Relaxed surfaces of MnPd5Cd4 (P2/m)

Miller indices refer to the conventional cell with roughly a = 4.7 Å, b = 3.0 Å, c = 11.6 Å, beta = 90.9°. A slab's termination, or an adsorbate's site, needn't be the most stable one. Unless it was free, the lattice is the bulk crystal's, which may come from another functional.

A (001) slab with S added as an adsorbate (Cd16Mn4Pd20S), relaxed in RPBE with the first 24 atoms held:
41
Lattice="4.8385 6.1382 0 -4.8385 6.1382 0 0 0 23.8912" pbc="T T F"
Cd -1.919 3.069 5.84
Cd -1.919 6.138 5.84
Cd 2.92 6.138 5.84
Cd -1.919 9.207 5.84
Pd 0.488 1.535 6.165
Pd 0.488 4.604 6.165
Pd 0.488 7.673 6.165
Pd 0.488 10.742 6.165
Mn 0.168 3.069 8.304
Pd -2.219 4.604 8.273
Pd 2.62 4.604 8.273
Mn -4.67 6.138 8.304
Mn 0.168 6.138 8.304
Pd -2.219 7.673 8.273
Pd 2.62 7.673 8.273
Mn 0.168 9.207 8.304
Pd -0.226 1.535 10.521
Pd -0.226 4.604 10.521
Pd -0.226 7.673 10.521
Pd -0.226 10.742 10.521
Cd 2.172 3.069 10.64
Cd -2.667 6.138 10.64
Cd 2.172 6.138 10.64
Cd 2.172 9.207 10.64
Cd -0.591 3.037 12.948
Cd -0.577 6.138 12.933
Cd -0.591 9.24 12.948
Cd 4.238 6.138 13.012
Pd -3.021 4.626 13.083
Pd 1.801 4.587 13.064
Pd -3.021 7.65 13.083
Pd 1.801 7.689 13.064
Pd -0.935 4.586 15.234
Pd -0.935 7.69 15.234
Pd -1.016 1.557 15.374
Pd -1.016 10.719 15.374
Cd 1.45 3.058 15.541
Cd 1.45 9.218 15.541
Cd 1.412 6.138 15.567
Cd -3.221 6.138 15.663
S 4.343 6.138 17.115

A (001) slab with S added as an adsorbate (Cd16Mn4Pd20S), relaxed in RPBE with the first 24 atoms held:
41
Lattice="4.8385 6.1382 0 -4.8385 6.1382 0 0 0 23.8912" pbc="T T F"
Cd 1.436 3.069 5.823
Cd -3.402 6.138 5.823
Cd 1.436 6.138 5.823
Cd 1.436 9.207 5.823
Pd -0.985 1.535 6.125
Pd -0.985 4.604 6.125
Pd -0.985 7.673 6.125
Pd -0.985 10.742 6.125
Pd -3.03 4.604 8.321
Pd 1.808 4.604 8.321
Pd -3.03 7.673 8.321
Pd 1.808 7.673 8.321
Cd -0.588 3.069 8.441
Cd -0.588 6.138 8.441
Cd 4.251 6.138 8.441
Cd -0.588 9.207 8.441
Cd 2.172 3.069 10.751
Cd -2.667 6.138 10.751
Cd 2.172 6.138 10.751
Cd 2.172 9.207 10.751
Pd -0.226 1.535 10.87
Pd -0.226 4.604 10.87
Pd -0.226 7.673 10.87
Pd -0.226 10.742 10.87
Mn 0.177 3.038 13.086
Pd -2.189 4.57 13.147
Pd 2.649 4.637 13.147
Mn 0.172 6.141 13.073
Mn -4.662 6.169 13.086
Pd -2.26 7.673 13.106
Pd 2.624 7.673 13.14
Mn 0.172 9.204 13.073
Pd 0.494 4.609 15.184
Pd 0.472 7.673 15.192
Pd 0.494 10.736 15.184
Pd 0.613 1.535 15.278
Cd -1.883 6.136 15.524
Cd -1.883 9.21 15.524
Cd -1.975 3.119 15.626
Cd 2.864 6.088 15.626
S -0.774 1.533 17.226
